Relaxed structures: Fm-3m BaSe(100) on R-3m Ba3V2O8(01-12)

6 cells of BaSe(100) on 3 of Ba3V2O8(01-12), with [011] along [20-2-1]; the film is strained by +4.6% and −1.4% in the plane and −0.3% along its normal. The learned potential PET-MAD placed the film on the substrate, for up to three pairs of terminations. DFT then relaxed up to 6 Å on each side of the interface, with the rest of the substrate held and the rest of the film rigid, and the same atoms of each slab alone.

The interface (72 Ba, 96 O, 36 Se and 24 V atoms), relaxed in r2SCAN+rVV10:
228
Lattice="5.7508 7.8337 0 -11.5015 7.8337 0 0 0 50.4" pbc="T T F"
O -5.763 6.183 6.773
O -0.013 6.183 6.773
O -5.764 14.017 6.773
Ba -2.883 5.485 7.342
Ba 2.868 5.485 7.342
Ba -2.883 13.319 7.342
O -0.033 1.034 7.582
O -5.784 8.868 7.582
O -0.033 8.868 7.582
V -5.761 7.279 8.064
V -0.01 7.279 8.064
V -5.761 15.112 8.064
O -4.289 3.849 8.873
O 1.462 3.849 8.873
O -1.462 3.851 8.877
O -7.213 11.685 8.877
O -4.289 11.683 8.873
O -1.462 11.685 8.877
O -10.054 7.022 9.011
O -7.199 7.007 9.033
O -4.303 7.022 9.011
O -1.448 7.007 9.033
O 1.448 7.022 9.011
O 4.303 7.007 9.033
Ba -8.619 9.367 9.103
Ba -2.868 9.367 9.103
Ba 2.883 9.367 9.103
V 0 3.64 9.75
V -5.75 11.474 9.75
V 0 11.474 9.75
O 0.001 2.114 10.509
O -5.75 9.947 10.509
O 0.001 9.947 10.509
Ba -2.874 5.387 10.858
Ba 2.877 5.387 10.858
Ba -2.874 13.221 10.858
O -5.751 4.824 10.997
O 0 4.824 10.997
O -5.751 12.658 10.997
O -8.628 8.113 11.429
O -2.877 8.113 11.429
O 2.874 8.113 11.429
Ba -5.75 7.557 11.587
Ba 0.001 7.557 11.587
Ba -5.75 15.391 11.587
O -2.874 3.012 11.926
O -8.625 10.846 11.926
O -2.874 10.846 11.926
V -8.626 9.316 12.652
V -2.875 9.316 12.652
V 2.875 9.316 12.652
O -7.227 5.928 13.346
O -4.274 5.928 13.346
O -1.476 5.927 13.346
O 1.476 5.927 13.346
O 4.275 5.927 13.346
O -4.275 13.761 13.346
Ba 0 3.612 13.488
Ba -5.751 11.446 13.488
Ba 0 11.446 13.488
O -1.476 1.297 13.631
O -10.025 9.13 13.631
O -7.227 9.13 13.631
O -4.274 9.13 13.631
O -1.476 9.13 13.631
O 1.476 9.13 13.631
V -2.875 5.742 14.325
V 2.875 5.741 14.325
V -2.875 13.575 14.325
O -2.875 4.199 15.047
O 2.875 4.199 15.047
O -2.875 12.032 15.047
Ba -5.751 7.494 15.338
Ba 0 7.494 15.338
Ba -5.751 15.327 15.338
O -8.626 6.955 15.541
O -2.875 6.955 15.541
O 2.875 6.955 15.541
O 0 2.38 15.947
O -5.751 10.214 15.947
O 0 10.214 15.947
Ba -8.626 9.675 16.15
Ba -2.875 9.675 16.15
Ba 2.875 9.675 16.15
O -5.751 5.136 16.441
O 0 5.136 16.441
O -5.751 12.97 16.441
V 0 3.593 17.163
V -5.751 11.427 17.163
V 0 11.427 17.163
O -10.102 8.038 17.857
O -7.15 8.038 17.857
O -4.352 8.038 17.857
O -1.399 8.038 17.857
O 1.399 8.038 17.857
O 4.352 8.038 17.857
Ba -2.875 5.723 17.999
Ba 2.875 5.723 17.999
Ba -2.875 13.557 17.999
O -4.352 3.407 18.142
O -1.399 3.407 18.142
O 1.399 3.407 18.142
O -7.15 11.241 18.142
O -4.352 11.241 18.142
O -1.399 11.241 18.142
V 0 0.019 18.836
V -5.751 7.852 18.836
V 0 7.852 18.836
O -5.756 6.311 19.539
O -5.718 14.148 19.542
O -0.017 6.333 19.578
Ba 2.889 9.6 19.848
Ba -2.873 9.598 19.925
O -0.022 9.072 20.046
Ba -8.628 9.57 19.953
O 0.004 1.216 20.061
O -5.794 9.048 20.073
O 2.941 4.418 20.453
O -2.816 4.507 20.463
O -2.826 12.348 20.506
Ba 0.01 3.943 20.633
Ba -5.761 3.961 20.646
Ba -5.708 11.816 20.604
O 2.836 7.135 20.82
O -2.986 7.229 21.023
O -8.637 7.233 21.139
V 2.891 5.644 21.654
V -2.869 5.676 21.722
V -2.862 13.496 21.798
O 1.587 2.392 22.342
Ba 0.163 7.754 22.328
O -4.323 10.185 22.308
O 1.45 10.167 22.323
O -1.444 2.271 22.425
Ba -5.617 7.719 22.445
Ba -5.727 15.616 22.424
O 1.428 5.432 22.515
O -7.144 13.299 22.535
O -4.308 5.381 22.593
O -1.412 5.55 22.621
O -4.336 13.272 22.63
O -7.173 5.436 22.714
O -1.504 9.908 22.718
O -7.33 9.584 23.155
V 2.835 9.789 23.299
V -3.079 9.862 23.48
O 2.726 8.167 23.619
V -8.932 9.871 23.719
Ba -0.111 3.883 24.167
O -3.532 8.395 24.184
Ba 0.066 11.599 24.228
Ba -5.847 11.72 24.199
O -9.903 8.651 24.479
O -2.975 2.938 24.701
O -3.221 10.999 24.715
O -8.858 11.261 24.7
Ba -4.021 9.313 26.859
Ba -10.758 8.152 27.008
Se -3.892 6 27.133
Se -0.727 10.115 27.144
Se -7.385 8.788 27.175
Se -4.863 12.715 27.174
Ba -3.18 2.793 27.31
Se 0.032 3.612 27.324
Se 2.9 7.377 27.262
Ba -8.201 12.001 27.263
Ba -7.209 5.573 27.363
Ba -0.356 6.882 27.389
Ba -3.753 6.158 30.437
Se -10.856 8.119 30.41
Ba -7.502 8.799 30.45
Se -4.138 9.418 30.4
Ba -4.741 12.658 30.446
Se -7.124 5.501 30.493
Se -0.387 6.815 30.502
Ba 3.049 7.461 30.481
Ba -0.854 10.085 30.497
Se -8.078 12.016 30.522
Se -3.244 2.888 30.56
Ba 0.1 3.513 30.554
Ba -3.244 2.891 33.776
Se 0.111 3.543 33.776
Ba -7.077 5.502 33.776
Se -3.723 6.155 33.776
Ba -0.368 6.808 33.776
Se 2.986 7.46 33.776
Ba -10.911 8.113 33.776
Se -7.557 8.766 33.776
Ba -4.202 9.419 33.776
Se -0.847 10.072 33.776
Ba -8.036 12.03 33.776
Se -4.681 12.683 33.776
Se -3.244 2.891 37.069
Ba 0.111 3.543 37.069
Se -7.077 5.502 37.069
Ba -3.723 6.155 37.069
Se -0.368 6.808 37.069
Ba 2.986 7.46 37.069
Se -10.911 8.113 37.069
Ba -7.557 8.766 37.069
Se -4.202 9.419 37.069
Ba -0.847 10.072 37.069
Se -8.036 12.03 37.069
Ba -4.681 12.683 37.069
Ba -3.239 2.893 40.373
Se 0.107 3.545 40.367
Ba -7.073 5.505 40.373
Se -3.727 6.156 40.367
Ba -0.364 6.81 40.373
Se 2.982 7.462 40.367
Ba -10.907 8.116 40.373
Se -7.561 8.767 40.367
Ba -4.198 9.421 40.373
Se -0.852 10.073 40.367
Ba -8.031 12.033 40.373
Se -4.686 12.684 40.367
Se -3.247 2.891 43.606
Ba 0.11 3.543 43.579
Se -7.08 5.502 43.606
Ba -3.724 6.154 43.579
Se -0.371 6.807 43.606
Ba 2.985 7.46 43.579
Se -10.914 8.113 43.606
Ba -7.558 8.765 43.579
Se -4.205 9.419 43.606
Ba -0.849 10.071 43.579
Se -8.039 12.03 43.606
Ba -4.683 12.682 43.579

The strained slab of Fm-3m BaSe(100) alone (36 Ba and 36 Se atoms), relaxed in r2SCAN+rVV10:
72
Lattice="5.7508 7.8337 0 -11.5015 7.8337 0 0 0 30.24" pbc="T T F"
Se 0.108 3.561 6.934
Se -3.728 6.171 6.933
Se 2.978 7.477 6.933
Se -7.563 8.782 6.935
Se -0.852 10.089 6.934
Se -4.686 12.698 6.934
Ba -3.245 2.908 6.962
Ba -7.078 5.518 6.959
Ba -0.366 6.825 6.959
Ba -10.913 8.13 6.962
Ba -4.203 9.437 6.963
Ba -8.041 12.044 6.962
Se -3.247 2.91 10.177
Ba 0.107 3.563 10.171
Se -7.082 5.52 10.177
Ba -3.725 6.172 10.17
Se -0.374 6.827 10.177
Ba 2.983 7.478 10.171
Se -10.918 8.132 10.177
Ba -7.559 8.783 10.171
Se -4.206 9.437 10.177
Ba -0.85 10.09 10.171
Se -8.04 12.049 10.178
Ba -4.684 12.701 10.171
Ba -3.246 2.908 13.477
Se 0.108 3.561 13.477
Ba -7.08 5.519 13.477
Se -3.726 6.172 13.477
Ba -0.371 6.825 13.477
Se 2.984 7.478 13.477
Ba -10.914 8.13 13.477
Se -7.56 8.783 13.477
Ba -4.205 9.436 13.477
Se -0.85 10.089 13.477
Ba -8.039 12.047 13.477
Se -4.684 12.7 13.477
Se -3.246 2.908 16.771
Ba 0.108 3.561 16.771
Se -7.08 5.519 16.771
Ba -3.726 6.172 16.771
Se -0.371 6.825 16.771
Ba 2.984 7.478 16.771
Se -10.914 8.13 16.771
Ba -7.56 8.783 16.771
Se -4.205 9.436 16.771
Ba -0.85 10.089 16.771
Se -8.039 12.047 16.771
Ba -4.684 12.7 16.771
Ba -3.242 2.911 20.075
Se 0.104 3.562 20.069
Ba -7.076 5.522 20.075
Se -3.73 6.173 20.069
Ba -0.367 6.827 20.075
Se 2.979 7.479 20.069
Ba -10.91 8.133 20.075
Se -7.564 8.784 20.069
Ba -4.2 9.439 20.075
Se -0.855 10.09 20.069
Ba -8.034 12.05 20.075
Se -4.689 12.701 20.069
Se -3.25 2.908 23.307
Ba 0.107 3.56 23.281
Se -7.083 5.519 23.307
Ba -3.727 6.171 23.281
Se -0.374 6.825 23.307
Ba 2.982 7.477 23.281
Se -10.917 8.13 23.307
Ba -7.561 8.783 23.281
Se -4.208 9.436 23.307
Ba -0.852 10.088 23.281
Se -8.042 12.047 23.307
Ba -4.685 12.7 23.281
